Relaxed surfaces of Sc2Ni4Ga3 (R-3m)

Miller indices refer to the conventional cell with roughly a = 4.2 Å, c = 25.0 Å. A slab's termination, or an adsorbate's site, needn't be the most stable one. Unless it was free, the lattice is the bulk crystal's, which may come from another functional.

A (0001) slab (6 Ga, 8 Ni and 4 Sc atoms, net moment 1.7 μB), relaxed in r2SCAN:
18
Lattice="4.2613 0 0 -2.1306 3.6904 0 0 0 29.7624" pbc="T T F"
Ga 0 0 7.555
Ni 0 2.46 8.366
Sc 2.131 1.23 8.981
Ni 0 0 10.017
Ga 0 2.46 10.791
Ni 2.131 1.23 11.67
Sc 0 0 12.61
Ni 0 2.46 13.242
Ga 2.131 1.23 14.174
Ga 0 2.46 15.589
Ni 2.131 1.23 16.521
Sc 0 0 17.152
Ni 0 2.46 18.092
Ga 2.131 1.23 18.972
Ni 0 0 19.745
Sc 0 2.46 20.781
Ni 2.131 1.23 21.396
Ga 0 0 22.207

A (10-17) slab (15 Ga, 20 Ni and 10 Sc atoms), relaxed in r2SCAN:
45
Lattice="4.2613 0 0 -2.1306 11.8515 0 0 0 26.9225" pbc="T T F"
Sc 0 6.433 7.707
Ga 0 3.606 7.76
Ni 2.131 4.848 7.774
Ni 2.131 7.914 8.409
Ga 0 9.232 8.479
Sc 2.131 0.224 8.616
Ni 2.131 10.446 8.849
Ni 0 1.637 9.128
Ga 2.131 3.047 9.305
Ga 2.131 5.944 9.861
Ni 0 7.398 10.084
Sc 2.131 8.743 10.717
Ni 0 10.41 10.759
Ga 2.131 11.827 10.898
Ni 2.131 1.387 11.055
Sc 0 2.955 11.285
Ni 2.131 4.335 11.617
Ga 0 5.858 11.83
Ga 0 8.737 12.605
Ni 2.131 10.243 12.773
Sc 0 11.602 13.09
Ni 0 1.233 13.31
Ga 2.131 2.681 13.461
Ni 0 4.13 13.613
Sc 2.131 5.612 13.832
Ni 0 6.971 14.15
Ga 2.131 8.477 14.318
Ga 2.131 11.356 15.092
Ni 2.131 1.028 15.306
Sc 0 2.408 15.637
Ni 2.131 3.976 15.867
Ga 0 5.387 16.024
Ni 2.131 6.804 16.163
Sc 0 8.471 16.205
Ni 2.131 9.816 16.838
Ga 0 11.27 17.061
Ga 2.131 2.315 17.618
Ni 0 3.725 17.795
Ni 0 6.768 18.074
Sc 2.131 5.138 18.306
Ga 2.131 7.982 18.443
Ni 0 9.3 18.514
Ni 2.131 0.515 19.149
Ga 0 1.757 19.162
Sc 2.131 10.781 19.216

A (10-14) slab (12 Ga, 16 Ni and 8 Sc atoms), relaxed in r2SCAN with the first 13 atoms held:
36
Lattice="4.2613 0 0 0 9.5143 0 0 0 27.453" pbc="T T F"
Ni 2.131 3.999 11.819
Sc 2.131 8.629 11.896
Ga 0 5.42 12.398
Ni 0 0.529 12.479
Ga 2.131 1.909 13.082
Ni 0 3.288 13.686
Ga 0 7.911 13.767
Sc 2.131 4.703 14.269
Ni 2.131 9.333 14.345
Ni 0 5.907 14.978
Sc 0 1.023 15.055
Ni 2.131 2.437 15.637
Ga 2.131 7.329 15.556
Ga 0 4.344 7.885
Sc 2.131 0.756 7.976
Ni 2.131 5.579 8.222
Sc 0 7.095 8.414
Ni 0 2.104 8.705
Ga 2.131 3.413 9.188
Ni 2.131 8.168 9.395
Ga 0 0.023 9.926
Ni 2.131 1.333 10.497
Ga 2.131 6.006 10.562
Sc 0 2.8 11.101
Ni 0 7.386 11.057
Ga 0 3.776 16.22
Ni 2.131 5.254 16.725
Ga 2.131 0.362 16.989
Sc 0 7.62 17.294
Ni 0 1.696 17.494
Sc 2.131 3.139 18.25
Ni 0 5.142 18.198
Ga 2.131 6.14 19.017
Ni 2.131 8.545 18.986
Ga 0 0.207 19.282
Ni 0 7.287 19.562
